Relaxed structures from a DFT study of Nb on Zr's site in free-standing monolayer 1T-ZrS2

They can include metastable forms and reference structures, such as a clean host or a free molecule. Learned potentials proposed many of the starting structures, and made any amorphous part.

A slab (NbS72Zr35, charge +2, net moment 1 μB), relaxed in r2SCAN+rVV10:
108
Lattice="22.0701 0 0 -11.035 19.1132 0 0 0 19" pbc="T T F"
S -1.843 7.42 8.049
S 1.844 7.421 8.049
S -3.686 10.614 8.048
S 0.001 10.614 8.039
S -5.53 13.806 8.047
S -1.842 13.808 8.039
S 1.846 13.809 8.042
S -3.685 17.001 8.048
S 1.772 1.024 8.066
S 20.298 1.023 8.074
S 5.485 1.055 8.072
S 9.191 1.068 8.069
S 12.882 1.067 8.071
S 16.586 1.053 8.077
S 0.002 4.217 8.069
S 3.656 4.223 8.074
S 7.35 4.244 8.079
S 11.036 4.248 8.083
S 14.722 4.243 8.079
S 18.416 4.223 8.074
S 5.52 7.426 8.067
S 9.197 7.434 8.082
S 12.875 7.433 8.082
S 16.552 7.425 8.067
S 3.688 10.615 8.052
S 7.365 10.623 8.069
S 11.035 10.629 8.079
S 14.706 10.622 8.066
S 5.532 13.809 8.054
S 9.206 13.839 8.078
S 12.864 13.837 8.072
S -7.382 17.005 8.066
S 0.003 17 8.052
S 3.689 17 8.054
S 7.385 17.003 8.075
S 11.033 17.067 8.069
Nb -11.019 19.107 9.368
Zr 7.367 0.006 9.499
Zr 11.039 0.001 9.508
Zr 14.713 0.007 9.504
Zr -1.828 3.198 9.539
Zr 1.83 3.207 9.543
Zr 5.513 3.185 9.512
Zr 9.196 3.189 9.521
Zr 12.876 3.188 9.522
Zr 16.558 3.183 9.511
Zr -0.001 6.381 9.475
Zr 3.686 6.375 9.495
Zr 7.359 6.37 9.52
Zr 11.037 6.372 9.523
Zr 14.714 6.37 9.52
Zr 18.387 6.37 9.5
Zr -5.516 9.555 9.503
Zr -1.839 9.559 9.481
Zr 1.84 9.559 9.482
Zr 5.518 9.558 9.507
Zr 9.198 9.556 9.521
Zr 12.873 9.557 9.519
Zr -3.675 12.741 9.479
Zr 0.002 12.742 9.473
Zr 3.678 12.742 9.485
Zr 7.359 12.736 9.5
Zr 11.033 12.747 9.513
Zr 14.713 12.733 9.498
Zr -9.174 15.921 9.535
Zr -5.507 15.923 9.47
Zr -1.836 15.927 9.481
Zr 1.838 15.928 9.486
Zr 5.51 15.926 9.482
Zr -7.339 19.098 9.534
Zr 7.353 19.099 9.542
Zr 9.175 15.928 9.55
S 0.003 2.003 10.905
S 7.346 2.115 10.949
S -1.823 5.3 10.945
S 1.825 5.301 10.947
S 5.504 5.305 10.949
S 16.566 5.304 10.95
S -3.669 8.493 10.933
S 0 8.489 10.921
S 3.67 8.491 10.934
S -5.516 11.691 10.932
S -1.838 11.682 10.918
S 1.837 11.681 10.92
S 5.517 11.69 10.937
S 12.878 11.695 10.948
S -7.357 14.886 10.944
S -3.684 14.87 10.919
S -0.001 14.864 10.92
S 3.684 14.869 10.926
S -5.535 18.043 10.944
S -1.848 18.046 10.935
S 1.846 18.047 10.938
S -9.301 18.114 10.904
S 9.303 18.113 10.908
S 3.657 2.109 10.951
S 11.036 2.117 10.954
S 14.726 2.117 10.952
S 18.415 2.113 10.955
S 9.192 5.308 10.961
S 12.879 5.308 10.961
S 7.351 8.499 10.953
S 11.036 8.501 10.96
S 14.721 8.5 10.951
S 9.196 11.695 10.951
S 7.358 14.883 10.953
S 11.04 14.892 10.954
S 5.534 18.046 10.95

A slab (NbS72Zr35, charge +1), relaxed in r2SCAN+rVV10:
108
Lattice="22.0701 0 0 -11.035 19.1132 0 0 0 19" pbc="T T F"
S -1.841 7.422 8.044
S 1.845 7.424 8.049
S -3.684 10.616 8.047
S 0.003 10.617 8.044
S -5.528 13.808 8.047
S -1.839 13.808 8.045
S 1.771 1.021 8.063
S 20.297 1.019 8.066
S 5.485 1.055 8.07
S 9.192 1.066 8.069
S 12.879 1.064 8.069
S 16.586 1.05 8.073
S 0.001 4.219 8.064
S 3.658 4.223 8.069
S 7.349 4.244 8.078
S 11.034 4.246 8.078
S 14.72 4.24 8.071
S 18.415 4.22 8.066
S 5.52 7.429 8.068
S 9.194 7.435 8.08
S 12.872 7.433 8.073
S 16.551 7.426 8.057
S 3.688 10.617 8.058
S 7.363 10.624 8.072
S 11.032 10.63 8.077
S 14.704 10.622 8.06
S 1.845 13.808 8.05
S 5.53 13.807 8.059
S 9.204 13.837 8.078
S 12.86 13.839 8.071
S -7.383 17.002 8.068
S -3.684 16.999 8.051
S 0.003 16.998 8.058
S 3.687 16.997 8.057
S 7.38 17.002 8.075
S 11.032 17.066 8.066
Nb 11.037 19.104 9.364
Zr 7.365 0.006 9.495
Zr 11.037 0 9.511
Zr 14.709 0.006 9.5
Zr -1.828 3.198 9.532
Zr 1.831 3.201 9.533
Zr 5.514 3.185 9.51
Zr 9.195 3.188 9.518
Zr 12.875 3.187 9.516
Zr 16.556 3.183 9.505
Zr 0 6.38 9.472
Zr 3.685 6.373 9.492
Zr 7.359 6.37 9.519
Zr 11.035 6.37 9.515
Zr 14.712 6.369 9.507
Zr 18.386 6.37 9.486
Zr -5.515 9.554 9.498
Zr -1.839 9.559 9.479
Zr 1.84 9.559 9.485
Zr 5.516 9.556 9.512
Zr 9.198 9.556 9.52
Zr 12.871 9.556 9.513
Zr -3.675 12.742 9.481
Zr 0.001 12.742 9.483
Zr 3.676 12.742 9.491
Zr 7.356 12.733 9.504
Zr 11.034 12.745 9.514
Zr 14.714 12.731 9.488
Zr -9.174 15.921 9.539
Zr -5.508 15.924 9.473
Zr -1.835 15.926 9.486
Zr 1.837 15.927 9.492
Zr 5.508 15.924 9.485
Zr 9.174 15.923 9.541
Zr -7.344 19.098 9.532
Zr 7.348 19.098 9.541
S 0.001 2.004 10.896
S 3.655 2.11 10.948
S 7.346 2.115 10.946
S 14.725 2.118 10.945
S -1.827 5.3 10.937
S 1.825 5.298 10.94
S 5.504 5.304 10.946
S 16.565 5.305 10.938
S -3.672 8.489 10.926
S -0.002 8.487 10.919
S 3.67 8.489 10.935
S 14.72 8.497 10.941
S -5.519 11.689 10.928
S -1.84 11.679 10.92
S 1.838 11.68 10.926
S 5.518 11.69 10.941
S 12.879 11.693 10.943
S -7.358 14.883 10.943
S -3.685 14.868 10.921
S -0.001 14.865 10.927
S 3.684 14.869 10.93
S -5.535 18.044 10.942
S -1.849 18.047 10.936
S 1.848 18.049 10.939
S 5.534 18.046 10.949
S -9.301 18.113 10.898
S 9.302 18.113 10.903
S 11.036 2.119 10.95
S 18.414 2.114 10.95
S 9.194 5.308 10.956
S 12.88 5.309 10.952
S 7.352 8.497 10.953
S 11.037 8.499 10.955
S 9.195 11.693 10.951
S 7.359 14.885 10.952
S 11.036 14.892 10.954

A slab (NbS72Zr35, net moment 1 μB), relaxed in r2SCAN+rVV10:
108
Lattice="22.0701 0 0 -11.035 19.1132 0 0 0 19" pbc="T T F"
S 20.284 1.021 8.045
S 16.561 1.064 8.044
S 1.836 13.804 8.048
S 5.521 13.803 8.044
S 9.202 13.811 8.036
S 3.677 16.995 8.048
S 7.358 16.992 8.023
S 11.027 17.058 8.04
S 1.769 1.022 8.112
S 5.489 1.058 8.087
S 9.188 1.064 8.07
S 12.876 1.064 8.064
S 0.018 4.22 8.074
S 3.661 4.224 8.086
S 7.35 4.242 8.079
S 11.035 4.246 8.075
S 14.72 4.243 8.068
S 18.411 4.231 8.069
S -1.833 7.421 8.068
S 1.836 7.418 8.067
S 5.515 7.424 8.066
S 9.196 7.432 8.071
S 12.876 7.432 8.069
S 16.559 7.428 8.071
S -3.679 10.618 8.066
S -0.005 10.612 8.059
S 3.679 10.612 8.053
S 7.36 10.619 8.057
S 11.036 10.625 8.062
S 14.713 10.625 8.068
S -5.524 13.816 8.065
S -1.847 13.804 8.06
S 12.871 13.83 8.063
S -7.371 17.019 8.071
S -3.692 16.996 8.069
S -0.005 16.995 8.057
Zr 9.205 15.932 9.447
Nb 0.004 -0.002 9.508
Zr 7.354 0.001 9.508
Zr 11.036 0 9.503
Zr 14.718 0.001 9.497
Zr 18.403 0.007 9.453
Zr -1.803 3.121 9.504
Zr 5.51 3.183 9.525
Zr 9.196 3.188 9.515
Zr 12.881 3.186 9.512
Zr 16.57 3.187 9.497
Zr -3.664 6.346 9.508
Zr -0.01 6.356 9.514
Zr 3.677 6.368 9.505
Zr 7.358 6.371 9.511
Zr 11.04 6.374 9.512
Zr 14.723 6.373 9.504
Zr -1.845 9.55 9.509
Zr -5.518 9.557 9.507
Zr 1.835 9.551 9.493
Zr 5.517 9.557 9.496
Zr 9.2 9.562 9.504
Zr 12.88 9.565 9.5
Zr -3.688 12.74 9.508
Zr -0.004 12.74 9.492
Zr 3.677 12.743 9.483
Zr 7.358 12.745 9.489
Zr -7.371 12.768 9.504
Zr 11.044 12.758 9.49
Zr -5.535 15.927 9.512
Zr -1.846 15.927 9.495
Zr 1.839 15.926 9.488
Zr 5.523 15.932 9.475
Zr -9.233 15.991 9.499
Zr -7.365 19.106 9.55
Zr 1.827 3.181 9.552
S 11.039 2.119 10.947
S 14.726 2.117 10.939
S 18.408 2.093 10.934
S -1.833 5.283 10.943
S 12.88 5.309 10.948
S 16.559 5.297 10.946
S -3.676 8.488 10.943
S 0.003 8.489 10.942
S 3.677 8.495 10.937
S 7.355 8.501 10.941
S 11.036 8.502 10.944
S 14.712 8.495 10.946
S -5.524 11.686 10.942
S -1.838 11.681 10.939
S 1.842 11.681 10.927
S 5.52 11.689 10.928
S 9.196 11.695 10.931
S 12.865 11.693 10.941
S -7.378 14.884 10.94
S -3.683 14.871 10.942
S 0.002 14.867 10.93
S 3.686 14.869 10.92
S 7.375 14.889 10.911
S 11.016 14.894 10.928
S -1.841 18.05 10.942
S 1.847 18.048 10.934
S 5.546 18.053 10.916
S 9.264 18.089 10.894
S 0.009 2.058 10.964
S 3.677 2.122 10.977
S 7.357 2.12 10.955
S 1.836 5.303 10.962
S 5.514 5.313 10.953
S 9.196 5.311 10.952
S -9.247 18.091 10.963
S -5.527 18.051 10.962

A slab (NbS72Zr35, charge +1), relaxed in HSE06:
108
Lattice="22.0655 0 0 -11.0328 19.1093 0 0 0 19" pbc="T T F"
S -0.001 10.61 8.044
S -1.844 13.805 8.043
S 1.844 13.805 8.043
S 1.77 1.026 8.084
S 20.296 1.025 8.084
S 5.475 1.052 8.087
S 9.186 1.067 8.073
S 12.879 1.067 8.073
S 16.589 1.051 8.085
S 0.003 4.21 8.093
S 3.645 4.216 8.092
S 7.345 4.241 8.086
S 11.032 4.245 8.086
S 14.72 4.241 8.084
S 18.419 4.217 8.089
S -1.842 7.417 8.058
S 1.842 7.416 8.057
S 5.516 7.423 8.073
S 9.193 7.432 8.085
S 12.872 7.432 8.085
S 16.549 7.423 8.073
S -3.686 10.611 8.056
S 3.686 10.611 8.054
S 7.363 10.62 8.071
S 11.033 10.628 8.084
S 14.702 10.621 8.072
S -5.531 13.805 8.056
S 5.531 13.805 8.054
S 9.205 13.844 8.088
S 12.86 13.843 8.086
S -7.385 17.003 8.087
S -3.688 16.998 8.056
S 0 16.997 8.055
S 3.688 16.998 8.054
S 7.387 17.001 8.087
S 11.032 17.064 8.078
Nb -11.025 19.095 9.34
Zr 7.362 0.008 9.498
Zr 11.034 0 9.503
Zr 14.706 0.008 9.496
Zr 5.51 3.184 9.513
Zr 9.192 3.188 9.518
Zr 12.872 3.187 9.517
Zr 16.555 3.183 9.51
Zr -0.001 6.38 9.477
Zr 3.686 6.371 9.495
Zr 7.357 6.368 9.517
Zr 11.033 6.369 9.515
Zr 14.709 6.368 9.516
Zr 18.381 6.369 9.496
Zr -5.515 9.553 9.503
Zr -1.839 9.557 9.481
Zr 1.839 9.557 9.479
Zr 5.515 9.554 9.503
Zr 9.196 9.554 9.517
Zr 12.869 9.554 9.517
Zr -3.675 12.738 9.478
Zr 0 12.739 9.467
Zr 3.675 12.739 9.477
Zr 7.356 12.729 9.492
Zr 11.031 12.744 9.512
Zr 14.709 12.728 9.495
Zr -5.505 15.92 9.472
Zr -1.836 15.924 9.479
Zr 1.836 15.924 9.478
Zr 5.505 15.921 9.471
Zr -1.824 3.2 9.564
Zr 1.824 3.206 9.572
Zr -9.167 15.918 9.558
Zr 9.165 15.921 9.565
Zr -7.341 19.091 9.554
Zr 7.346 19.092 9.553
S 0 1.991 10.904
S 7.345 2.115 10.941
S 11.033 2.116 10.941
S 14.721 2.115 10.939
S -1.825 5.305 10.946
S 1.824 5.307 10.949
S 5.504 5.305 10.941
S 9.191 5.307 10.948
S 12.875 5.307 10.948
S 16.561 5.303 10.94
S -3.67 8.49 10.924
S 0 8.489 10.912
S 3.669 8.491 10.924
S 7.349 8.497 10.94
S 11.032 8.497 10.948
S 14.716 8.497 10.94
S -5.516 11.689 10.923
S -1.837 11.68 10.907
S 1.837 11.68 10.906
S 5.515 11.689 10.922
S 9.19 11.692 10.939
S 12.874 11.691 10.939
S -7.351 14.88 10.944
S -3.682 14.866 10.911
S 0 14.861 10.906
S 3.682 14.866 10.909
S 7.349 14.878 10.945
S -5.53 18.037 10.944
S -1.846 18.042 10.924
S 1.846 18.042 10.923
S 5.529 18.037 10.941
S -9.312 18.115 10.898
S 9.31 18.114 10.898
S 3.66 2.108 10.957
S 18.406 2.109 10.955
S 11.034 14.886 10.954

A slab (NbS72Zr35, net moment 1 μB), relaxed in HSE06:
108
Lattice="22.0655 0 0 -11.0328 19.1093 0 0 0 19" pbc="T T F"
S 20.28 1.026 8.045
S 16.555 1.062 8.036
S 9.199 13.804 8.043
S 7.355 16.984 8.027
S 11.029 17.047 8.049
S 1.768 1.02 8.127
S 5.485 1.055 8.098
S 9.184 1.061 8.074
S 12.871 1.06 8.062
S 0.024 4.22 8.083
S 3.657 4.223 8.098
S 7.347 4.242 8.082
S 11.03 4.245 8.07
S 14.714 4.244 8.057
S 18.411 4.233 8.064
S -1.829 7.423 8.07
S 1.837 7.418 8.078
S 5.512 7.424 8.075
S 9.191 7.432 8.073
S 12.871 7.433 8.063
S 16.557 7.43 8.066
S -3.676 10.619 8.072
S -0.003 10.612 8.071
S 3.677 10.611 8.067
S 7.355 10.618 8.067
S 11.032 10.623 8.064
S 14.711 10.626 8.071
S -5.521 13.814 8.076
S -1.846 13.801 8.072
S 1.836 13.799 8.062
S 5.518 13.798 8.056
S 12.871 13.826 8.073
S -7.367 17.018 8.088
S -3.692 16.99 8.081
S -0.006 16.987 8.066
S 3.676 16.987 8.054
Zr 18.399 0.009 9.437
Zr 9.204 15.928 9.441
Nb 0.003 -0.001 9.514
Zr 7.352 0.001 9.509
Zr 11.033 0 9.499
Zr 14.715 0 9.488
Zr -1.8 3.116 9.496
Zr 5.51 3.182 9.522
Zr 9.194 3.186 9.508
Zr 12.878 3.185 9.496
Zr 16.566 3.188 9.477
Zr -3.663 6.344 9.497
Zr -0.011 6.356 9.515
Zr 3.676 6.366 9.508
Zr 7.357 6.369 9.509
Zr 11.037 6.372 9.499
Zr 14.719 6.372 9.486
Zr -1.845 9.548 9.509
Zr 1.835 9.549 9.5
Zr -5.517 9.555 9.5
Zr 5.516 9.555 9.502
Zr 9.198 9.56 9.503
Zr 12.877 9.562 9.491
Zr -3.686 12.738 9.512
Zr -0.004 12.737 9.499
Zr 3.676 12.74 9.492
Zr 7.357 12.742 9.494
Zr -7.37 12.765 9.504
Zr 11.043 12.754 9.488
Zr -5.534 15.922 9.52
Zr -1.846 15.924 9.501
Zr 1.838 15.923 9.491
Zr 5.521 15.928 9.479
Zr -9.234 15.992 9.503
Zr 1.825 3.18 9.562
Zr -7.363 19.101 9.563
S 7.358 2.121 10.945
S 11.039 2.122 10.931
S 14.724 2.12 10.917
S 18.398 2.092 10.911
S -1.839 5.283 10.928
S 5.515 5.311 10.945
S 9.198 5.31 10.938
S 12.879 5.308 10.926
S 16.553 5.294 10.922
S -3.679 8.484 10.929
S 0 8.487 10.937
S 3.677 8.492 10.936
S 7.356 8.498 10.935
S 11.036 8.497 10.929
S 14.708 8.49 10.927
S -5.523 11.679 10.933
S -1.839 11.677 10.936
S 1.841 11.678 10.928
S 5.52 11.686 10.927
S 9.196 11.691 10.925
S 12.862 11.686 10.93
S -7.376 14.876 10.935
S -3.681 14.866 10.94
S 0.002 14.865 10.928
S 3.686 14.868 10.918
S 7.375 14.887 10.905
S 11.01 14.889 10.918
S -1.839 18.049 10.936
S 1.848 18.049 10.924
S 5.546 18.055 10.901
S 9.258 18.086 10.882
S 0.002 2.07 10.96
S 3.679 2.124 10.973
S 1.833 5.305 10.959
S -5.522 18.046 10.962
S -9.241 18.078 10.964

A slab (NbS72Zr35, charge -1, net moment 2 μB), relaxed in r2SCAN+rVV10:
108
Lattice="22.0701 0 0 -11.035 19.1132 0 0 0 19" pbc="T T F"
S 16.564 1.049 8.034
S 20.263 1.041 7.984
S 0.019 4.241 8.034
S 14.719 4.245 8.04
S 18.407 4.244 8.032
S 7.372 16.975 8.042
S 1.795 1.05 8.058
S 5.492 1.05 8.081
S 9.186 1.054 8.068
S 12.876 1.054 8.057
S 3.672 4.241 8.056
S 7.352 4.244 8.057
S 11.036 4.244 8.053
S -1.832 7.436 8.057
S 1.838 7.432 8.058
S 5.517 7.432 8.058
S 9.196 7.436 8.06
S 12.878 7.436 8.056
S 16.559 7.437 8.058
S -3.679 10.628 8.075
S -0.006 10.623 8.07
S 3.678 10.621 8.061
S 7.36 10.622 8.063
S 11.036 10.626 8.065
S 14.715 10.632 8.074
S -5.526 13.824 8.091
S -1.849 13.81 8.084
S 1.834 13.808 8.072
S 5.52 13.806 8.065
S 9.2 13.812 8.065
S 12.87 13.832 8.09
S -7.387 17.005 8.096
S -3.7 16.984 8.088
S -0.007 16.984 8.073
S 3.681 16.982 8.06
S 11.022 17.031 8.062
Zr 16.585 3.169 9.449
Zr 7.317 0 9.515
Zr 11.035 0 9.504
Zr 14.753 0.002 9.495
Zr 18.49 0.003 9.454
Zr -1.787 3.1 9.45
Zr 1.825 3.161 9.496
Zr 5.502 3.165 9.49
Zr 9.192 3.175 9.492
Zr 12.888 3.174 9.484
Zr -3.659 6.336 9.49
Zr -0.009 6.349 9.502
Zr 3.672 6.36 9.496
Zr 7.354 6.363 9.498
Zr 11.042 6.367 9.49
Zr 14.73 6.365 9.487
Zr -1.847 9.549 9.515
Zr -5.517 9.557 9.508
Zr 1.834 9.551 9.497
Zr 5.518 9.556 9.497
Zr 9.201 9.561 9.505
Zr 12.882 9.565 9.498
Zr -3.695 12.749 9.528
Zr -0.007 12.746 9.516
Zr 3.68 12.749 9.503
Zr -7.375 12.778 9.523
Zr 7.363 12.753 9.504
Zr 11.044 12.764 9.501
Zr -1.854 15.939 9.526
Zr 1.841 15.938 9.516
Zr 5.529 15.948 9.508
Zr 9.205 15.952 9.506
Nb -11.032 19.108 9.494
Zr -7.455 19.111 9.547
Zr -5.55 15.947 9.557
Zr 12.824 16.01 9.553
S 0.013 2.079 10.934
S 7.351 2.133 10.945
S 11.042 2.13 10.935
S 14.737 2.129 10.921
S 18.425 2.106 10.906
S -1.831 5.279 10.916
S 1.836 5.3 10.936
S 5.516 5.308 10.935
S 9.2 5.307 10.933
S 12.883 5.304 10.926
S 16.562 5.287 10.921
S -3.678 8.481 10.94
S 0.002 8.486 10.941
S 3.678 8.492 10.936
S 7.356 8.493 10.938
S 11.039 8.491 10.937
S 14.713 8.485 10.94
S 1.842 11.677 10.943
S 5.519 11.68 10.941
S 9.196 11.682 10.944
S 3.686 14.869 10.946
S 7.364 14.874 10.945
S 1.85 18.059 10.94
S 5.547 18.062 10.921
S 9.243 18.067 10.939
S 3.664 2.137 10.958
S -5.524 11.677 10.956
S -1.84 11.677 10.955
S 12.865 11.679 10.953
S -7.373 14.873 10.977
S -3.684 14.87 10.971
S 0.001 14.869 10.955
S 11.017 14.873 10.967
S -9.229 18.074 11.016
S -5.532 18.065 10.972
S -1.841 18.061 10.952

A slab (NbS72Zr35, charge -1), relaxed in r2SCAN+rVV10:
108
Lattice="22.0701 0 0 -11.035 19.1132 0 0 0 19" pbc="T T F"
S 1.754 1.046 8.032
S 20.314 1.041 8.023
S 0.001 4.246 8.006
S 3.669 4.241 8.039
S 18.402 4.24 8.031
S -1.841 7.432 8.039
S 1.844 7.432 8.044
S -3.684 10.624 8.047
S 0.002 10.624 8.046
S 5.481 1.053 8.056
S 9.184 1.058 8.059
S 12.886 1.057 8.057
S 16.588 1.05 8.053
S 7.345 4.243 8.057
S 11.035 4.245 8.059
S 14.725 4.242 8.05
S 5.518 7.432 8.059
S 9.195 7.433 8.07
S 12.873 7.433 8.066
S 16.552 7.431 8.05
S 3.686 10.622 8.055
S 7.363 10.626 8.07
S 11.034 10.63 8.077
S 14.705 10.627 8.064
S -5.534 13.818 8.066
S -1.843 13.815 8.053
S 1.846 13.814 8.056
S 5.533 13.816 8.07
S 9.207 13.83 8.086
S 12.861 13.832 8.083
S -7.396 16.995 8.056
S -3.701 16.991 8.061
S 0.001 16.99 8.056
S 3.701 16.989 8.061
S 7.395 16.991 8.056
S 11.031 17.075 8.103
Nb 0 -0.002 9.501
Zr 3.569 -0.002 9.503
Zr 7.307 0.001 9.499
Zr 11.036 0 9.497
Zr 14.764 0 9.498
Zr 18.501 0.001 9.5
Zr 1.832 3.161 9.459
Zr 5.491 3.154 9.485
Zr 9.187 3.167 9.488
Zr 12.884 3.167 9.486
Zr 16.58 3.156 9.477
Zr 20.241 3.16 9.451
Zr 0.001 6.349 9.47
Zr -3.671 6.359 9.483
Zr 3.674 6.359 9.491
Zr 7.351 6.355 9.506
Zr 11.036 6.359 9.501
Zr 14.721 6.357 9.497
Zr -5.517 9.556 9.492
Zr -1.838 9.556 9.481
Zr 1.837 9.556 9.486
Zr 5.517 9.555 9.502
Zr 9.199 9.556 9.511
Zr 12.873 9.557 9.507
Zr -7.362 12.754 9.507
Zr -3.686 12.757 9.488
Zr -0.001 12.754 9.49
Zr 3.684 12.756 9.495
Zr 7.36 12.751 9.511
Zr 11.034 12.764 9.529
Zr -1.849 15.946 9.505
Zr 1.847 15.946 9.508
Zr 9.2 15.95 9.548
Zr -9.205 15.951 9.546
Zr -5.545 15.959 9.518
Zr 5.542 15.959 9.518
S 0 2.038 10.899
S 3.641 2.12 10.948
S 7.337 2.122 10.938
S 11.036 2.124 10.938
S 14.735 2.124 10.933
S 18.429 2.121 10.942
S -1.829 5.283 10.912
S 1.827 5.285 10.917
S 5.504 5.297 10.933
S 9.193 5.299 10.94
S 12.881 5.299 10.936
S 16.568 5.297 10.924
S -3.672 8.488 10.923
S -0.002 8.485 10.918
S 3.671 8.488 10.932
S 7.352 8.49 10.945
S 11.037 8.488 10.947
S 14.721 8.49 10.938
S -5.516 11.681 10.936
S -1.84 11.68 10.923
S 1.838 11.681 10.927
S 5.517 11.682 10.943
S -3.689 14.869 10.94
S -0.001 14.867 10.934
S 3.689 14.87 10.943
S -5.551 18.06 10.945
S -1.849 18.055 10.937
S 1.85 18.055 10.937
S 5.551 18.061 10.945
S 9.193 11.679 10.956
S 12.879 11.679 10.952
S -7.367 14.871 10.962
S 7.366 14.872 10.965
S 11.037 14.865 10.994
S -9.28 18.071 10.978
S 9.28 18.068 10.972

A slab (NbS72Zr35, charge -1, net moment 2 μB), relaxed in HSE06:
108
Lattice="22.0655 0 0 -11.0328 19.1093 0 0 0 19" pbc="T T F"
S 16.563 1.048 8.042
S 20.249 1.049 7.992
S 0.02 4.244 8.048
S 14.718 4.242 8.045
S 18.406 4.241 8.042
S 7.367 16.97 8.048
S 1.801 1.061 8.064
S 5.49 1.053 8.086
S 9.185 1.055 8.07
S 12.874 1.054 8.06
S 3.673 4.244 8.065
S 7.352 4.246 8.064
S 11.034 4.244 8.057
S -1.829 7.432 8.062
S 1.838 7.43 8.068
S 5.516 7.431 8.067
S 9.193 7.432 8.066
S 12.874 7.432 8.057
S 16.557 7.433 8.06
S -3.677 10.624 8.07
S -0.005 10.618 8.07
S 3.677 10.616 8.066
S 7.356 10.616 8.066
S 11.032 10.619 8.063
S 14.711 10.627 8.069
S -5.525 13.822 8.084
S -1.848 13.807 8.078
S 1.834 13.804 8.07
S 5.517 13.802 8.068
S 9.194 13.806 8.065
S 12.866 13.828 8.085
S -7.389 17.006 8.094
S -3.7 16.983 8.084
S -0.007 16.981 8.071
S 3.682 16.978 8.062
S 11.014 17.019 8.063
Nb 0.001 -0.002 9.501
Zr 3.566 0.002 9.541
Zr 7.311 0 9.507
Zr 11.033 0 9.497
Zr 14.754 0.001 9.488
Zr -1.78 3.09 9.457
Zr 1.827 3.165 9.5
Zr 5.503 3.166 9.49
Zr 9.192 3.174 9.487
Zr 12.887 3.173 9.479
Zr 16.585 3.165 9.452
Zr -3.656 6.332 9.488
Zr -0.009 6.35 9.508
Zr 3.673 6.362 9.499
Zr 7.354 6.363 9.5
Zr 11.04 6.366 9.49
Zr 14.728 6.363 9.48
Zr -1.848 9.548 9.508
Zr -5.517 9.555 9.496
Zr 1.833 9.55 9.496
Zr 5.516 9.554 9.499
Zr 9.199 9.558 9.5
Zr 12.88 9.562 9.487
Zr -3.696 12.747 9.514
Zr -0.008 12.744 9.503
Zr 3.678 12.746 9.496
Zr 7.359 12.746 9.499
Zr -7.377 12.778 9.507
Zr 11.042 12.759 9.489
Zr -5.553 15.945 9.543
Zr -1.855 15.936 9.514
Zr 1.839 15.935 9.507
Zr 5.527 15.942 9.507
Zr 9.203 15.944 9.5
Zr 12.812 16.019 9.54
Zr 7.467 19.107 9.457
S 0.017 2.091 10.936
S 7.352 2.131 10.933
S 11.04 2.128 10.923
S 14.732 2.127 10.91
S 18.421 2.104 10.902
S -1.834 5.282 10.911
S 1.838 5.305 10.934
S 5.516 5.307 10.93
S 9.199 5.305 10.925
S 12.881 5.303 10.915
S 16.557 5.287 10.91
S -3.679 8.483 10.924
S 0 8.49 10.933
S 3.676 8.493 10.931
S 7.356 8.493 10.931
S 11.038 8.49 10.925
S 14.71 8.485 10.923
S -5.524 11.676 10.934
S -1.842 11.678 10.937
S 1.838 11.678 10.93
S 5.516 11.679 10.931
S 9.195 11.678 10.929
S 12.863 11.677 10.933
S -3.684 14.867 10.949
S -0.001 14.865 10.937
S 3.68 14.864 10.932
S 7.358 14.865 10.933
S 11.014 14.864 10.949
S 9.231 18.049 10.936
S -1.841 18.055 10.934
S 1.847 18.054 10.925
S 5.541 18.056 10.911
S 3.666 2.139 10.95
S -7.372 14.867 10.953
S -9.214 18.059 11.008
S -5.529 18.06 10.954
